Relaxed surfaces of AlAuPd8 (P4/m)

Miller indices refer to the conventional cell with roughly a = 6.2 Å, c = 3.9 Å. A slab's termination, or an adsorbate's site, needn't be the most stable one. Unless it was free, the lattice is the bulk crystal's, which may come from another functional.

A (121) slab (4 Al, 4 Au and 32 Pd atoms), relaxed in RPBE:
40
Lattice="7.4469 0 0 -3.058 9.2315 0 0 0 21.3398" pbc="T T F"
Pd 2.641 0.92 7.226
Pd 5.443 1.774 7.174
Pd 0.613 2.699 7.222
Au -1.506 4.622 7.159
Pd 1.174 5.55 7.203
Pd 3.82 6.509 7.238
Pd -1.043 7.47 7.205
Pd 1.751 8.337 7.191
Pd 3.226 3.634 7.327
Al 4.376 9.224 7.455
Pd 4.23 0.728 9.49
Pd -0.454 1.59 9.507
Al 2.193 2.494 9.488
Pd 4.868 3.422 9.533
Pd 0.181 4.274 9.509
Au 0.669 7.106 9.51
Pd 3.344 8.061 9.492
Pd -1.442 8.996 9.515
Pd 2.802 5.219 9.576
Pd -2.032 6.143 9.597
Pd 1.169 1.349 11.743
Au 5.915 0.386 11.83
Pd 3.781 2.273 11.763
Pd -1.044 3.218 11.831
Pd 1.716 4.07 11.807
Pd -0.41 5.901 11.833
Pd 2.354 6.763 11.85
Pd -2.48 7.727 11.825
Pd 0.181 8.662 11.848
Al 4.391 4.998 11.851
Al -0.85 7.499 13.885
Pd 3.358 3.858 14.013
Pd 0.179 0.022 14.135
Pd 2.763 0.982 14.102
Pd 5.41 1.942 14.137
Pd -1.476 4.793 14.118
Pd 3.942 6.572 14.114
Pd 1.774 8.386 14.149
Au 0.642 2.87 14.18
Pd 1.141 5.718 14.166

A (121) slab with H added as an adsorbate (4 Al, 4 Au, 1 H and 32 Pd atoms), relaxed in RPBE with the first 20 atoms held:
41
Lattice="7.4469 0 0 -3.058 9.2315 0 0 0 21.3398" pbc="T T F"
Pd 5.443 1.774 5.924
Au -1.506 4.622 5.909
Pd 1.751 8.337 5.941
Pd 2.641 0.92 5.976
Pd 0.613 2.699 5.972
Pd 1.174 5.55 5.953
Pd 3.82 6.509 5.988
Pd -1.043 7.47 5.955
Pd 3.226 3.634 6.077
Al 4.376 9.224 6.205
Pd 4.23 0.728 8.24
Al 2.193 2.494 8.238
Pd 3.344 8.061 8.242
Pd -0.454 1.59 8.257
Pd 4.868 3.422 8.283
Pd 0.181 4.274 8.259
Pd 2.802 5.219 8.326
Pd -2.032 6.143 8.347
Au 0.669 7.106 8.26
Pd -1.442 8.996 8.265
Pd 1.169 1.34 10.505
Pd 3.782 2.265 10.521
Au 5.92 0.382 10.591
Pd -1.054 3.216 10.585
Pd 1.716 4.062 10.556
Al 4.389 4.996 10.6
Pd -0.409 5.899 10.588
Pd 2.352 6.762 10.607
Pd -2.479 7.724 10.58
Pd 0.184 8.663 10.604
Al -0.847 7.494 12.637
Pd 3.365 3.861 12.77
Pd 0.169 0.009 12.897
Pd 2.729 0.978 12.895
Pd 5.425 1.955 12.932
Au 0.641 2.856 12.928
Pd -1.471 4.789 12.878
Pd 1.151 5.679 12.916
Pd 3.941 6.557 12.864
Pd 1.756 8.346 12.94
H 4.365 0.724 13.651

A (121) slab with H added as an adsorbate (4 Al, 4 Au, 1 H and 32 Pd atoms), relaxed in RPBE with the first 20 atoms held:
41
Lattice="7.4469 0 0 -3.058 9.2315 0 0 0 21.3398" pbc="T T F"
Pd 5.443 1.774 5.924
Au -1.506 4.622 5.909
Pd 1.751 8.337 5.941
Pd 2.641 0.92 5.976
Pd 0.613 2.699 5.972
Pd 1.174 5.55 5.953
Pd 3.82 6.509 5.988
Pd -1.043 7.47 5.955
Pd 3.226 3.634 6.077
Al 4.376 9.224 6.205
Pd 4.23 0.728 8.24
Al 2.193 2.494 8.238
Pd 3.344 8.061 8.242
Pd -0.454 1.59 8.257
Pd 4.868 3.422 8.283
Pd 0.181 4.274 8.259
Pd 2.802 5.219 8.326
Pd -2.032 6.143 8.347
Au 0.669 7.106 8.26
Pd -1.442 8.996 8.265
Pd 1.167 1.34 10.497
Pd 3.783 2.271 10.509
Au 5.914 0.376 10.588
Pd -1.04 3.213 10.576
Pd 1.71 4.063 10.556
Al 4.392 4.989 10.587
Pd -0.401 5.902 10.584
Pd 2.357 6.75 10.617
Pd -2.481 7.709 10.597
Pd 0.182 8.666 10.596
Al -0.828 7.509 12.635
Pd 2.76 0.998 12.848
Pd 3.355 3.843 12.756
Pd -1.486 4.801 12.847
Pd 0.191 0.03 12.888
Pd 5.41 1.945 12.885
Au 0.63 2.872 12.932
Pd 3.94 6.567 12.933
Pd 1.754 8.412 12.95
Pd 1.144 5.693 12.963
H 2.305 6.885 13.702

A (121) slab with H added as an adsorbate (4 Al, 4 Au, 1 H and 32 Pd atoms), relaxed in RPBE with the first 20 atoms held:
41
Lattice="7.4469 0 0 -3.058 9.2315 0 0 0 21.3398" pbc="T T F"
Pd 5.443 1.774 5.924
Au -1.506 4.622 5.909
Pd 1.751 8.337 5.941
Pd 2.641 0.92 5.976
Pd 0.613 2.699 5.972
Pd 1.174 5.55 5.953
Pd 3.82 6.509 5.988
Pd -1.043 7.47 5.955
Pd 3.226 3.634 6.077
Al 4.376 9.224 6.205
Pd 4.23 0.728 8.24
Al 2.193 2.494 8.238
Pd 3.344 8.061 8.242
Pd -0.454 1.59 8.257
Pd 4.868 3.422 8.283
Pd 0.181 4.274 8.259
Pd 2.802 5.219 8.326
Pd -2.032 6.143 8.347
Au 0.669 7.106 8.26
Pd -1.442 8.996 8.265
Pd 1.174 1.349 10.495
Pd 3.785 2.273 10.519
Au 5.915 0.391 10.577
Pd -1.041 3.22 10.583
Pd 1.718 4.072 10.557
Al 4.399 5.001 10.598
Pd -0.407 5.903 10.582
Pd 2.361 6.763 10.604
Pd -2.475 7.738 10.583
Pd 0.187 8.658 10.607
Al -0.859 7.489 12.635
Pd 2.755 0.977 12.848
Pd 3.365 3.865 12.761
Pd 0.171 0.054 12.923
Pd 5.418 1.955 12.935
Au 0.661 2.891 12.93
Pd -1.465 4.783 12.87
Pd 1.139 5.734 12.915
Pd 3.966 6.568 12.864
Pd 1.791 8.383 12.935
H 5.93 0.412 13.667

A (121) slab with OH added as an adsorbate (4 Al, 4 Au, 1 H, 1 O and 32 Pd atoms), relaxed in RPBE with the first 20 atoms held:
42
Lattice="7.4469 0 0 -3.058 9.2315 0 0 0 21.3398" pbc="T T F"
Pd 5.443 1.774 5.924
Au -1.506 4.622 5.909
Pd 1.751 8.337 5.941
Pd 2.641 0.92 5.976
Pd 0.613 2.699 5.972
Pd 1.174 5.55 5.953
Pd 3.82 6.509 5.988
Pd -1.043 7.47 5.955
Pd 3.226 3.634 6.077
Al 4.376 9.224 6.205
Pd 4.23 0.728 8.24
Al 2.193 2.494 8.238
Pd 3.344 8.061 8.242
Pd -0.454 1.59 8.257
Pd 4.868 3.422 8.283
Pd 0.181 4.274 8.259
Pd 2.802 5.219 8.326
Pd -2.032 6.143 8.347
Au 0.669 7.106 8.26
Pd -1.442 8.996 8.265
Pd 1.156 1.357 10.488
Pd 3.772 2.286 10.488
Au 5.911 0.39 10.573
Pd -1.049 3.225 10.564
Pd 1.705 4.077 10.55
Al 4.377 5.018 10.601
Pd -0.422 5.916 10.596
Pd 2.33 6.782 10.574
Pd -2.472 7.732 10.622
Pd 0.148 8.66 10.631
Pd 2.75 1.096 12.801
Pd 3.326 3.853 12.764
Pd -1.526 4.781 12.834
Pd 3.84 6.543 12.823
Al -0.781 7.465 12.796
Pd 0.084 0.095 12.905
Pd 5.383 1.96 12.865
Au 0.6 2.901 12.933
Pd 1.136 5.697 12.894
Pd 1.746 8.407 12.875
O -1.456 7.878 14.411
H -0.922 8.36 15.063
